Relaxed point defects in ZrN2Zn (P3m1)

Each is one defect in a periodic cell, named by the atoms that it adds and removes. Nearby atoms may have rearranged, and its site needn't be the most stable one. Unless it was free, the lattice is the bulk crystal's, which may come from another functional.

Zn in place of one N atom (N35Zn19Zr18, charge +4, atomic moments summing to 0.5 μB), loosely relaxed in r2SCAN:
72
Lattice="9.8368 0 0 4.9184 8.5189 0 0 0 10.5486" pbc="T T T"
Zr 11.486 2.912 0.026
Zr 8.263 8.503 0.023
Zr 14.71 8.498 0.019
Zr 6.56 0.005 0.216
Zr 4.947 2.856 0.181
Zr 8.197 2.858 0.178
Zr 6.565 5.673 0.177
Zr 9.847 5.685 0.215
Zr 13.118 5.689 0.216
N 11.474 4.713 1.143
N 9.815 7.579 1.14
N 13.131 7.585 1.137
N 3.209 1.858 1.204
N 6.557 1.901 1.174
N 9.897 1.857 1.204
N 4.921 4.729 1.173
N 8.186 4.729 1.177
N 6.558 7.646 1.206
Zn 1.635 0.944 2.182
Zn 6.553 7.082 3.047
Zn 6.556 1.922 3.109
Zn 3.691 2.129 3.052
Zn 9.418 2.129 3.051
Zn 4.951 4.707 3.108
Zn 8.156 4.702 3.108
Zn 11.483 4.738 3.064
Zn 9.845 7.571 3.061
Zn 13.112 7.567 3.061
N 4.919 0.933 4.102
N 8.185 0.935 4.101
N 3.27 3.789 4.104
N 9.833 3.788 4.12
N 4.904 6.614 4.104
N 8.199 6.615 4.117
N 11.468 6.619 4.092
N 6.549 3.775 4.153
Zr 6.566 0.016 5.412
Zr 3.294 5.678 5.413
Zr 9.835 5.682 5.399
Zr 11.485 2.958 5.506
Zr 8.298 8.47 5.5
Zr 14.676 8.477 5.501
Zr 4.939 2.858 5.557
Zr 8.196 2.857 5.562
Zr 6.571 5.677 5.558
N 3.239 1.869 6.372
N 9.879 1.87 6.374
N 11.477 4.739 6.439
N 6.557 7.623 6.373
N 9.84 7.575 6.438
N 13.125 7.576 6.434
N 6.557 1.868 6.47
N 4.9 4.746 6.469
N 8.215 4.744 6.47
Zn 3.276 1.893 8.309
Zn 9.841 1.892 8.312
Zn 6.56 7.576 8.312
Zn 6.555 1.872 8.398
Zn 4.899 4.736 8.399
Zn 8.207 4.737 8.4
Zn 11.472 4.789 8.37
Zn 9.884 7.542 8.368
Zn 13.06 7.54 8.366
N 1.633 0.942 9.325
N 4.905 0.95 9.358
N 8.196 0.947 9.369
N 3.274 3.772 9.361
N 6.549 3.781 9.422
N 9.823 3.77 9.362
N 4.918 6.624 9.368
N 8.18 6.624 9.367
N 11.469 6.622 9.372

Zn in place of one N atom (N35Zn19Zr18, charge -2, atomic moments summing to 0.6 μB), loosely relaxed in r2SCAN:
72
Lattice="9.8368 0 0 4.9184 8.5189 0 0 0 10.5486" pbc="T T T"
Zr 0.018 0.016 0.185
Zr 3.302 0.018 0.163
Zr 6.579 0.018 0.159
Zr 1.655 2.862 0.156
Zr 4.935 2.859 0.164
Zr 8.21 2.861 0.157
Zr 3.297 5.697 0.162
Zr 6.574 5.691 0.15
Zr 9.853 5.696 0.167
N 3.307 1.909 1.102
N 6.563 1.89 1.13
N 9.82 1.915 1.106
N 4.92 4.739 1.132
N 8.205 4.738 1.129
N 11.48 4.735 1.145
N 6.565 7.545 1.102
N 9.84 7.575 1.145
N 13.118 7.572 1.151
Zn 6.554 1.901 3.08
Zn 3.563 2.047 3.062
Zn 9.544 2.048 3.065
Zn 4.924 4.713 3.08
Zn 8.156 4.705 3.079
Zn 11.471 4.74 3.091
Zn 6.55 7.24 3.062
Zn 9.842 7.561 3.092
Zn 13.106 7.561 3.1
Zn 1.635 0.944 3.471
N 5.019 0.942 4.084
N 8.085 0.949 4.087
N 6.538 3.77 4.086
N 3.324 3.869 4.081
N 9.754 3.866 4.076
N 4.869 6.519 4.084
N 8.225 6.512 4.076
N 11.464 6.614 4.076
Zr 0.012 0.017 5.343
Zr 3.276 0.012 5.332
Zr 1.644 2.843 5.332
Zr 6.559 0.016 5.47
Zr 4.924 2.852 5.476
Zr 8.206 2.852 5.478
Zr 3.285 5.687 5.466
Zr 6.562 5.697 5.475
Zr 9.839 5.687 5.458
N 3.279 1.896 6.389
N 9.823 1.899 6.398
N 11.473 4.732 6.424
N 6.553 7.564 6.4
N 9.835 7.573 6.422
N 13.105 7.569 6.419
N 6.549 1.908 6.454
N 4.924 4.725 6.453
N 8.181 4.728 6.45
Zn 3.28 1.886 8.312
Zn 9.839 1.882 8.321
Zn 11.477 4.729 8.338
Zn 6.558 7.573 8.323
Zn 9.836 7.566 8.337
Zn 13.121 7.57 8.338
Zn 6.557 1.885 8.367
Zn 4.916 4.727 8.366
Zn 8.207 4.732 8.364
N 6.554 3.778 9.345
N 1.632 0.94 9.355
N 4.914 0.93 9.353
N 8.191 0.928 9.355
N 3.269 3.783 9.353
N 9.84 3.782 9.353
N 4.906 6.622 9.354
N 8.199 6.621 9.35
N 11.471 6.616 9.371

Zn in place of one Zr atom (N36Zn19Zr17, charge -2), loosely relaxed in r2SCAN:
72
Lattice="9.8368 0 0 4.9184 8.5189 0 0 0 10.5486" pbc="T T T"
Zr 3.239 0.007 0.137
Zr 6.618 0.009 0.135
Zr 1.627 2.8 0.135
Zr 4.931 2.844 0.131
Zr 8.231 2.8 0.136
Zr 3.322 5.732 0.137
Zr 6.538 5.736 0.134
Zr 9.849 5.69 0.202
Zn 4.922 8.517 0.782
N 3.278 1.888 1.137
N 6.56 1.889 1.136
N 4.922 4.728 1.136
N 8.189 4.728 1.127
N 11.494 4.725 1.123
N 9.838 7.587 1.128
N 9.841 1.946 1.184
N 6.609 7.547 1.187
N 13.07 7.546 1.189
Zn 3.275 1.882 3.062
Zn 6.567 1.884 3.061
Zn 9.84 1.923 3.095
Zn 4.923 4.737 3.062
Zn 8.193 4.723 3.054
Zn 11.486 4.726 3.051
Zn 13.093 7.55 3.1
Zn 6.589 7.55 3.097
Zn 9.84 7.577 3.056
N 1.636 0.937 4.098
N 4.914 0.927 4.08
N 8.193 0.938 4.092
N 3.265 3.781 4.069
N 6.563 3.779 4.072
N 9.833 3.785 4.102
N 4.917 6.614 4.1
N 8.201 6.609 4.1
N 11.467 6.612 4.1
Zr 4.934 2.864 5.404
Zr 9.853 5.697 5.449
Zr 0.019 0.019 5.453
Zr 3.291 0.011 5.46
Zr 6.589 0.014 5.463
Zr 8.221 2.848 5.463
Zr 1.658 2.853 5.458
Zr 3.297 5.696 5.464
Zr 6.583 5.699 5.463
N 3.298 1.899 6.394
N 6.546 1.902 6.393
N 9.844 1.893 6.438
N 4.925 4.723 6.394
N 8.203 4.727 6.427
N 11.48 4.732 6.427
N 6.556 7.573 6.438
N 9.844 7.578 6.426
N 13.127 7.57 6.439
Zn 3.297 1.9 8.339
Zn 6.541 1.9 8.339
Zn 4.92 4.709 8.338
Zn 9.843 1.755 8.422
Zn 8.194 4.723 8.377
Zn 11.484 4.725 8.378
Zn 6.445 7.638 8.422
Zn 9.84 7.57 8.377
Zn 13.247 7.644 8.421
N 4.916 0.945 9.332
N 1.725 0.99 9.285
N 8.11 0.993 9.287
N 3.286 3.777 9.333
N 6.542 3.774 9.328
N 9.83 3.773 9.349
N 4.919 6.519 9.285
N 8.19 6.614 9.349
N 11.479 6.617 9.354

Zn in place of one Zr atom (N36Zn19Zr17, charge -1, atomic moments summing to 0.8 μB), loosely relaxed in r2SCAN:
72
Lattice="9.8368 0 0 4.9184 8.5189 0 0 0 10.5486" pbc="T T T"
Zr 8.233 2.802 0.142
Zr 6.547 5.729 0.143
Zr 13.144 5.732 0.149
Zr 3.243 0.003 0.167
Zr 1.621 2.804 0.16
Zr 4.936 2.849 0.163
Zr 9.851 5.684 0.2
Zr 11.537 8.516 0.153
Zn 4.915 8.51 0.808
N 3.281 1.894 1.14
N 6.564 1.887 1.138
N 4.917 4.738 1.137
N 8.19 4.724 1.127
N 11.489 4.722 1.13
N 9.838 7.584 1.129
N 9.842 1.935 1.18
N 6.606 7.549 1.183
N 13.065 7.542 1.191
Zn 3.275 1.885 3.069
Zn 6.567 1.883 3.069
Zn 9.841 1.922 3.099
Zn 4.92 4.739 3.069
Zn 8.192 4.722 3.061
Zn 11.486 4.727 3.064
Zn 6.592 7.549 3.101
Zn 13.088 7.547 3.108
Zn 9.84 7.575 3.065
N 1.64 0.94 4.093
N 4.914 0.929 4.073
N 8.192 0.94 4.089
N 3.269 3.784 4.069
N 6.563 3.782 4.069
N 9.834 3.786 4.098
N 4.916 6.616 4.092
N 8.202 6.61 4.097
N 11.466 6.614 4.1
Zr 0.021 0.016 5.445
Zr 4.936 2.856 5.396
Zr 9.855 5.692 5.447
Zr 3.296 0.008 5.456
Zr 6.584 0.012 5.461
Zr 8.221 2.849 5.458
Zr 1.656 2.854 5.455
Zr 3.297 5.694 5.464
Zr 6.583 5.7 5.46
N 3.298 1.901 6.389
N 6.55 1.904 6.39
N 9.844 1.892 6.432
N 4.928 4.721 6.391
N 8.201 4.73 6.429
N 11.482 4.733 6.429
N 6.558 7.576 6.434
N 9.844 7.576 6.426
N 13.127 7.573 6.435
Zn 3.312 1.908 8.325
Zn 6.542 1.905 8.326
Zn 4.925 4.707 8.327
Zn 9.842 1.769 8.402
Zn 8.198 4.73 8.372
Zn 11.48 4.733 8.372
Zn 6.454 7.634 8.406
Zn 9.839 7.57 8.369
Zn 13.244 7.641 8.407
N 1.73 0.996 9.268
N 4.913 0.953 9.325
N 8.106 0.989 9.277
N 3.285 3.77 9.329
N 6.54 3.767 9.33
N 9.833 3.771 9.348
N 4.913 6.514 9.282
N 8.186 6.624 9.352
N 11.472 6.62 9.355

Zr in place of one N atom (N35Zn18Zr19, charge +1), loosely relaxed in r2SCAN:
72
Lattice="9.8368 0 0 4.9184 8.5189 0 0 0 10.5486" pbc="T T T"
Zr 11.487 2.904 0.026
Zr 8.257 8.499 0.026
Zr 14.702 8.498 0.045
Zr 6.567 0.009 0.198
Zr 4.925 2.844 0.185
Zr 8.209 2.844 0.187
Zr 3.288 5.686 0.199
Zr 6.559 5.697 0.192
Zr 9.84 5.687 0.193
N 11.472 4.72 1.142
N 9.824 7.578 1.141
N 13.12 7.578 1.149
N 3.275 1.894 1.227
N 6.556 1.878 1.166
N 9.849 1.89 1.222
N 4.904 4.741 1.166
N 8.198 4.732 1.16
N 6.561 7.592 1.225
Zr 1.641 0.946 2.295
Zn 6.554 1.913 3.102
Zn 4.944 4.716 3.103
Zn 8.159 4.703 3.101
Zn 11.489 4.764 3.073
Zn 9.869 7.561 3.073
Zn 13.092 7.562 3.084
Zn 3.707 2.136 3.171
Zn 9.414 2.138 3.179
Zn 6.562 7.075 3.178
N 4.999 0.924 4.102
N 8.106 0.949 4.116
N 3.317 3.857 4.114
N 9.777 3.858 4.129
N 4.867 6.547 4.107
N 8.238 6.528 4.118
N 11.47 6.618 4.09
N 6.543 3.776 4.171
Zr 11.478 2.883 5.379
Zr 9.84 5.685 5.444
Zr 8.23 8.505 5.38
Zr 14.739 8.511 5.376
Zr 6.56 0.006 5.466
Zr 13.121 5.691 5.454
Zr 4.944 2.864 5.565
Zr 8.185 2.858 5.568
Zr 6.568 5.663 5.581
N 3.236 1.866 6.366
N 9.871 1.869 6.373
N 11.482 4.708 6.411
N 6.555 7.611 6.376
N 9.82 7.589 6.415
N 13.139 7.589 6.408
N 6.552 1.887 6.497
N 4.907 4.734 6.499
N 8.203 4.738 6.502
Zn 3.276 1.891 8.297
Zn 9.839 1.885 8.302
Zn 11.48 4.774 8.33
Zn 6.552 7.574 8.307
Zn 9.882 7.557 8.333
Zn 13.076 7.551 8.333
Zn 6.556 1.893 8.418
Zn 4.918 4.73 8.421
Zn 8.196 4.732 8.423
N 1.631 0.941 9.322
N 4.911 0.948 9.343
N 8.192 0.933 9.343
N 3.271 3.783 9.344
N 6.555 3.786 9.404
N 9.835 3.778 9.352
N 4.911 6.622 9.352
N 8.19 6.627 9.353
N 11.469 6.62 9.351

Zr in place of one N atom (N35Zn18Zr19, charge +3), loosely relaxed in r2SCAN:
72
Lattice="9.8368 0 0 4.9184 8.5189 0 0 0 10.5486" pbc="T T T"
Zr 1.706 2.868 0.032
Zr 8.151 2.874 0.038
Zr 9.847 5.746 0.138
Zr 3.273 0.03 0.227
Zr 6.596 0.036 0.223
Zr 4.93 2.842 0.19
Zr 3.312 5.714 0.237
Zr 6.548 5.713 0.245
N 3.244 1.912 1.14
N 6.6 1.913 1.143
N 4.92 4.743 1.176
N 8.247 4.73 1.196
N 11.435 4.717 1.189
N 9.843 7.592 1.157
N 6.42 7.704 1.191
N 13.263 7.705 1.196
Zn 9.829 3.452 2.182
Zr 9.841 0.79 2.519
Zn 3.288 1.889 3.075
Zn 6.553 1.888 3.078
Zn 4.919 4.707 3.113
Zn 7.995 4.856 3.135
Zn 11.681 4.855 3.127
Zn 6.687 7.327 3.094
Zn 12.984 7.323 3.094
Zn 9.839 7.57 3.093
N 1.604 0.873 3.974
N 8.222 0.871 3.978
N 4.911 0.935 4.071
N 3.288 3.77 4.083
N 6.537 3.773 4.085
N 9.828 3.926 4.105
N 4.911 6.596 4.109
N 8.211 6.621 4.121
N 11.451 6.621 4.113
Zr 3.314 0 5.43
Zr 6.561 0.002 5.431
Zr 4.936 2.818 5.447
Zr 8.229 2.846 5.358
Zr 11.479 2.851 5.366
Zr 3.313 5.661 5.523
Zr 6.559 5.658 5.529
Zr 9.852 5.676 5.492
Zr 4.936 8.499 5.511
N 9.839 1.896 6.35
N 3.252 1.887 6.379
N 6.591 1.886 6.38
N 8.204 4.689 6.431
N 11.48 4.692 6.429
N 6.572 7.564 6.416
N 9.845 7.601 6.438
N 13.112 7.564 6.416
N 4.922 4.699 6.462
Zn 3.328 1.852 8.304
Zn 6.525 1.855 8.306
Zn 9.841 2.016 8.251
Zn 6.763 7.521 8.298
Zn 12.942 7.504 8.302
Zn 4.926 4.685 8.386
Zn 8.197 4.744 8.352
Zn 11.494 4.749 8.35
Zn 9.853 7.633 8.37
N 1.665 0.948 9.28
N 8.174 0.938 9.296
N 4.921 0.96 9.379
N 3.27 3.778 9.398
N 6.57 3.773 9.391
N 9.838 3.773 9.356
N 4.913 6.525 9.355
N 8.202 6.622 9.397
N 11.482 6.618 9.399
Zr 4.934 8.456 10.2

Zr in place of one N atom (N35Zn18Zr19, charge +5), loosely relaxed in r2SCAN:
72
Lattice="9.8368 0 0 4.9184 8.5189 0 0 0 10.5486" pbc="T T T"
Zr 4.952 2.86 0.205
Zr 8.167 2.859 0.186
Zr 6.556 5.645 0.186
Zr 9.844 5.686 0.268
Zr 13.11 5.687 0.264
Zr 11.477 8.511 0.261
N 6.553 1.904 1.199
N 4.929 4.722 1.202
N 8.171 4.718 1.209
N 11.468 4.692 1.154
N 9.797 7.586 1.156
N 13.14 7.587 1.153
N 3.158 1.823 1.283
N 9.927 1.829 1.274
N 6.548 7.686 1.271
Zr 1.619 0.934 2.29
Zn 3.812 2.196 3.135
Zn 9.244 2.238 3.094
Zn 11.487 4.744 3.09
Zn 6.562 6.875 3.089
Zn 9.857 7.573 3.09
Zn 13.111 7.567 3.09
Zn 6.546 1.92 3.152
Zn 4.944 4.699 3.155
Zn 8.17 4.712 3.159
N 4.961 0.936 4.108
N 8.161 0.945 4.103
N 3.295 3.821 4.113
N 9.821 3.816 4.133
N 4.903 6.59 4.109
N 8.216 6.591 4.132
N 11.472 6.619 4.108
N 6.554 3.777 4.2
Zr 6.566 0 5.45
Zr 9.853 5.689 5.437
Zr 13.117 5.688 5.45
Zr 11.485 2.905 5.481
Zr 8.255 8.493 5.48
Zr 14.712 8.492 5.481
Zr 4.954 2.863 5.616
Zr 8.19 2.861 5.617
Zr 6.573 5.662 5.618
N 3.25 1.873 6.394
N 9.875 1.87 6.395
N 11.49 4.727 6.44
N 6.559 7.615 6.394
N 9.84 7.588 6.438
N 13.132 7.583 6.437
N 6.563 1.869 6.518
N 4.901 4.747 6.518
N 8.224 4.746 6.518
Zn 3.28 1.891 8.305
Zn 9.833 1.889 8.306
Zn 11.475 4.829 8.348
Zn 9.919 7.521 8.347
Zn 13.016 7.514 8.345
Zn 6.555 7.57 8.306
Zn 6.547 1.851 8.429
Zn 4.88 4.737 8.43
Zn 8.225 4.745 8.428
N 1.627 0.938 9.321
N 4.9 0.955 9.394
N 8.191 0.952 9.398
N 3.277 3.762 9.395
N 9.82 3.765 9.393
N 4.919 6.617 9.397
N 8.174 6.621 9.393
N 11.466 6.617 9.4
N 6.543 3.777 9.474
Zr 11.477 2.936 10.493
Zr 8.282 8.472 10.493
Zr 14.668 8.471 10.485

Zr in place of one N atom (N35Zn18Zr19, charge +7), loosely relaxed in r2SCAN:
72
Lattice="9.8368 0 0 4.9184 8.5189 0 0 0 10.5486" pbc="T T T"
Zr 4.967 2.866 0.135
Zr 8.168 2.864 0.128
Zr 6.563 5.642 0.13
Zr 9.849 5.689 0.258
Zr 13.114 5.69 0.254
Zr 11.483 8.513 0.255
N 11.474 4.686 1.136
N 9.796 7.594 1.136
N 13.153 7.595 1.136
N 6.558 1.919 1.177
N 4.941 4.721 1.178
N 8.168 4.715 1.182
N 3.142 1.812 1.278
N 9.975 1.81 1.276
N 6.556 7.741 1.272
Zr 1.643 0.951 2.31
Zn 3.928 2.265 3.023
Zn 9.174 2.263 3.008
Zn 6.544 6.812 3.004
Zn 6.554 1.924 3.114
Zn 4.951 4.706 3.115
Zn 8.151 4.707 3.115
Zn 11.48 4.737 3.057
Zn 9.842 7.57 3.057
Zn 13.109 7.564 3.056
N 4.903 0.924 4.101
N 8.199 0.926 4.094
N 3.253 3.778 4.104
N 9.845 3.773 4.112
N 4.903 6.634 4.097
N 8.189 6.639 4.109
N 11.467 6.618 4.089
N 6.546 3.775 4.167
Zr 6.571 0.012 5.4
Zr 3.293 5.691 5.401
Zr 9.846 5.688 5.38
Zr 4.95 2.864 5.604
Zr 8.192 2.863 5.601
Zr 11.486 2.984 5.557
Zr 6.571 5.671 5.601
Zr 8.323 8.462 5.555
Zr 14.646 8.461 5.561
N 3.241 1.872 6.375
N 9.881 1.869 6.375
N 11.474 4.765 6.449
N 6.557 7.628 6.373
N 9.858 7.558 6.449
N 6.561 1.856 6.475
N 4.887 4.757 6.476
N 8.228 4.753 6.474
N 13.101 7.564 6.452
Zn 3.273 1.889 8.298
Zn 9.843 1.888 8.299
Zn 6.558 7.578 8.298
Zn 6.55 1.828 8.389
Zn 4.863 4.754 8.392
Zn 8.25 4.761 8.388
Zn 11.477 4.844 8.364
Zn 9.934 7.514 8.362
Zn 13.016 7.515 8.366
N 1.633 0.942 9.304
N 4.905 0.959 9.371
N 8.197 0.957 9.377
N 3.28 3.768 9.37
N 6.551 3.782 9.441
N 9.826 3.768 9.372
N 4.927 6.618 9.379
N 8.178 6.623 9.372
N 11.471 6.623 9.401
Zr 11.483 2.935 10.476
Zr 8.282 8.478 10.477
Zr 14.68 8.477 10.477

Zr in place of one N atom (N35Zn18Zr19, charge -1), loosely relaxed in r2SCAN:
72
Lattice="9.8368 0 0 4.9184 8.5189 0 0 0 10.5486" pbc="T T T"
Zr 3.26 0.03 0.049
Zr 1.65 2.82 0.039
Zr 0.048 0.036 0.09
Zr 6.569 0.009 0.175
Zr 4.909 2.836 0.177
Zr 8.241 2.838 0.19
Zr 3.286 5.693 0.182
Zr 6.568 5.733 0.194
Zr 9.856 5.696 0.188
N 8.216 4.743 1.15
N 11.474 4.719 1.145
N 9.825 7.581 1.14
N 13.116 7.578 1.146
N 6.556 1.858 1.161
N 4.885 4.748 1.162
N 3.316 1.925 1.278
N 9.809 1.93 1.28
N 6.57 7.531 1.281
Zr 1.656 0.964 2.285
Zn 6.553 1.897 3.089
Zn 4.927 4.725 3.09
Zn 8.158 4.7 3.087
Zn 11.479 4.765 3.062
Zn 9.878 7.542 3.056
Zn 13.075 7.544 3.063
Zn 9.405 2.137 3.184
Zn 3.745 2.158 3.17
Zn 6.56 7.094 3.19
N 4.996 0.911 4.11
N 8.096 0.939 4.12
N 3.302 3.859 4.126
N 9.776 3.863 4.147
N 4.859 6.54 4.118
N 8.24 6.521 4.136
N 11.467 6.614 4.11
N 6.538 3.774 4.17
Zr 11.476 2.874 5.381
Zr 8.222 8.504 5.368
Zr 14.745 8.515 5.356
Zr 6.562 0.005 5.479
Zr 9.833 5.68 5.458
Zr 13.118 5.686 5.469
Zr 4.942 2.864 5.562
Zr 8.186 2.857 5.559
Zr 6.567 5.665 5.573
N 3.241 1.864 6.356
N 9.863 1.865 6.364
N 11.479 4.696 6.419
N 6.549 7.607 6.366
N 9.811 7.594 6.419
N 13.146 7.591 6.412
N 6.551 1.888 6.492
N 4.908 4.732 6.496
N 8.196 4.731 6.502
Zn 3.295 1.899 8.297
Zn 9.817 1.89 8.306
Zn 6.549 7.553 8.309
Zn 6.56 1.909 8.424
Zn 4.934 4.725 8.429
Zn 8.178 4.725 8.436
Zn 11.477 4.738 8.357
Zn 9.842 7.569 8.357
Zn 13.118 7.571 8.358
N 1.63 0.941 9.215
N 4.916 0.948 9.322
N 8.192 0.938 9.33
N 3.278 3.786 9.324
N 9.833 3.781 9.328
N 4.915 6.621 9.339
N 8.19 6.626 9.332
N 11.466 6.619 9.337
N 6.55 3.781 9.379

Zr in place of one N atom (N35Zn18Zr19, charge -3), loosely relaxed in r2SCAN:
72
Lattice="9.8368 0 0 4.9184 8.5189 0 0 0 10.5486" pbc="T T T"
Zr 0.059 0.044 0.067
Zr 3.244 0.036 0.082
Zr 1.648 2.813 0.117
Zr 6.572 0.016 0.183
Zr 4.88 2.819 0.159
Zr 8.241 2.824 0.175
Zr 3.298 5.695 0.177
Zr 6.568 5.74 0.184
Zr 9.851 5.696 0.164
N 8.204 4.74 1.14
N 11.469 4.751 1.145
N 9.84 7.562 1.141
N 13.102 7.566 1.148
N 6.556 1.863 1.163
N 4.896 4.752 1.152
N 3.332 1.923 1.273
N 9.76 1.903 1.295
N 6.534 7.492 1.314
Zr 1.625 0.904 2.285
Zn 6.56 1.892 3.085
Zn 4.922 4.718 3.076
Zn 8.147 4.69 3.068
Zn 11.472 4.735 3.066
Zn 9.863 7.543 3.056
Zn 13.062 7.538 3.061
Zn 3.687 2.126 3.178
Zn 9.462 2.142 3.225
Zn 6.567 7.098 3.249
N 5.01 0.924 4.116
N 8.092 0.944 4.123
N 3.315 3.861 4.132
N 9.757 3.902 4.13
N 4.845 6.505 4.122
N 8.25 6.479 4.135
N 11.472 6.618 4.11
N 6.535 3.77 4.157
Zr 0.038 0.018 5.27
Zr 8.228 8.497 5.329
Zr 11.489 2.888 5.377
Zr 6.579 0.001 5.496
Zr 4.946 2.857 5.548
Zr 3.297 5.71 5.485
Zr 9.842 5.686 5.469
Zr 8.199 2.85 5.568
Zr 6.572 5.66 5.573
N 3.24 1.87 6.35
N 9.867 1.879 6.373
N 11.484 4.726 6.435
N 6.561 7.604 6.363
N 9.83 7.594 6.427
N 13.15 7.597 6.415
N 6.555 1.9 6.497
N 4.919 4.723 6.497
N 8.195 4.727 6.504
Zn 3.285 1.903 8.297
Zn 9.822 1.916 8.309
Zn 6.559 7.568 8.304
Zn 6.546 1.928 8.429
Zn 4.937 4.721 8.432
Zn 8.174 4.727 8.436
Zn 11.481 4.728 8.37
Zn 9.84 7.581 8.362
Zn 13.112 7.578 8.354
N 1.639 0.963 9.215
N 8.184 0.95 9.318
N 4.917 0.956 9.308
N 3.285 3.788 9.312
N 9.819 3.793 9.332
N 4.911 6.617 9.324
N 8.191 6.623 9.327
N 11.471 6.627 9.329
N 6.551 3.79 9.356

Zr in place of one N atom (N35Zn18Zr19, charge +2, atomic moments summing to 0.6 μB), relaxed in r2SCAN:
72
Lattice="9.8368 0 0 4.9184 8.5189 0 0 0 10.5486" pbc="T T T"
Zr 8.186 2.837 0.108
Zr 1.721 2.872 0.07
Zr 9.854 5.733 0.133
Zr 3.279 0.034 0.228
Zr 6.592 0.034 0.222
Zr 4.95 2.851 0.165
Zr 3.327 5.734 0.223
Zr 6.564 5.705 0.23
N 3.274 1.915 1.137
N 6.559 1.894 1.146
N 4.927 4.749 1.171
N 8.255 4.736 1.192
N 11.45 4.717 1.179
N 9.843 7.587 1.157
N 6.418 7.704 1.18
N 13.267 7.7 1.206
Zn 9.832 3.413 2.217
Zr 9.779 0.791 2.455
Zn 3.27 1.879 3.069
Zn 6.561 1.886 3.078
Zn 4.916 4.712 3.108
Zn 7.988 4.857 3.123
Zn 11.684 4.853 3.115
Zn 12.988 7.299 3.094
Zn 6.672 7.362 3.093
Zn 9.837 7.572 3.095
N 1.593 0.877 3.998
N 8.198 0.877 4.023
N 4.907 0.941 4.071
N 3.286 3.77 4.077
N 6.535 3.777 4.082
N 9.831 3.925 4.115
N 4.902 6.601 4.103
N 8.204 6.618 4.113
N 11.441 6.613 4.113
Zr 8.233 2.837 5.344
Zr 11.472 2.843 5.348
Zr 3.304 0.007 5.425
Zr 6.567 0.011 5.436
Zr 4.933 2.821 5.448
Zr 3.306 5.662 5.527
Zr 6.563 5.661 5.524
Zr 9.85 5.671 5.507
Zr 4.936 8.51 5.487
N 3.25 1.895 6.381
N 6.583 1.896 6.391
N 9.837 1.901 6.353
N 8.195 4.692 6.437
N 11.479 4.692 6.434
N 6.565 7.566 6.414
N 9.835 7.597 6.436
N 13.112 7.563 6.418
N 4.922 4.702 6.459
Zn 3.323 1.861 8.309
Zn 6.548 1.88 8.32
Zn 9.851 2.028 8.253
Zn 6.764 7.52 8.296
Zn 12.948 7.508 8.304
Zn 4.922 4.689 8.384
Zn 8.19 4.718 8.364
Zn 11.492 4.735 8.358
Zn 9.852 7.627 8.368
N 1.674 0.945 9.268
N 8.183 0.938 9.294
N 4.912 6.536 9.348
N 4.927 0.954 9.368
N 3.276 3.782 9.38
N 6.575 3.777 9.388
N 9.839 3.765 9.37
N 8.208 6.619 9.394
N 11.483 6.617 9.392
Zr 4.946 8.471 10.203

Zr in place of one N atom (N35Zn18Zr19, charge +4, atomic moments summing to 0.6 μB), loosely relaxed in r2SCAN:
72
Lattice="9.8368 0 0 4.9184 8.5189 0 0 0 10.5486" pbc="T T T"
Zr 9.85 5.76 0.121
Zr 3.28 0.045 0.233
Zr 6.587 0.049 0.233
Zr 4.933 2.856 0.206
Zr 6.563 5.72 0.27
Zr 13.136 5.719 0.257
N 3.237 1.931 1.134
N 6.609 1.932 1.137
N 8.246 4.718 1.181
N 11.433 4.716 1.181
N 4.921 4.757 1.178
N 9.842 7.596 1.155
N 6.427 7.704 1.196
N 13.259 7.711 1.201
Zn 9.837 3.482 2.102
Zr 9.837 0.855 2.604
Zn 3.302 1.895 3.07
Zn 6.544 1.892 3.073
Zn 4.92 4.694 3.119
Zn 7.99 4.835 3.127
Zn 11.688 4.837 3.124
Zn 6.668 7.323 3.105
Zn 13.001 7.317 3.103
Zn 9.839 7.565 3.089
N 1.588 0.853 3.981
N 8.238 0.852 3.982
N 4.914 0.925 4.068
N 3.289 3.755 4.083
N 6.538 3.757 4.085
N 9.828 3.859 4.065
N 4.911 6.586 4.124
N 8.211 6.605 4.109
N 11.451 6.607 4.103
Zr 1.64 2.836 5.371
Zr 8.235 2.834 5.366
Zr 8.236 8.5 5.43
Zr 11.47 8.502 5.435
Zr 4.936 2.807 5.456
Zr 3.313 5.643 5.517
Zr 6.56 5.642 5.521
Zr 9.852 5.663 5.456
Zr 4.934 8.471 5.575
N 3.252 1.868 6.38
N 6.591 1.867 6.382
N 9.84 1.884 6.361
N 8.211 4.676 6.412
N 11.471 4.68 6.409
N 6.585 7.547 6.429
N 13.1 7.545 6.429
N 9.844 7.574 6.434
N 4.923 4.688 6.468
Zn 3.337 1.844 8.298
Zn 6.51 1.843 8.299
Zn 9.843 2.005 8.257
Zn 8.21 4.789 8.323
Zn 11.48 4.785 8.32
Zn 6.755 7.539 8.311
Zn 12.946 7.522 8.316
Zn 4.923 4.721 8.388
Zn 9.85 7.639 8.366
N 1.648 0.968 9.311
N 8.188 0.959 9.324
N 9.837 3.782 9.338
N 4.919 0.97 9.384
N 3.272 3.808 9.393
N 6.566 3.803 9.391
N 4.913 6.565 9.362
N 8.198 6.634 9.402
N 11.481 6.629 9.401
Zr 4.932 8.428 10.27
Zr 1.741 2.894 10.521
Zr 8.119 2.897 10.515
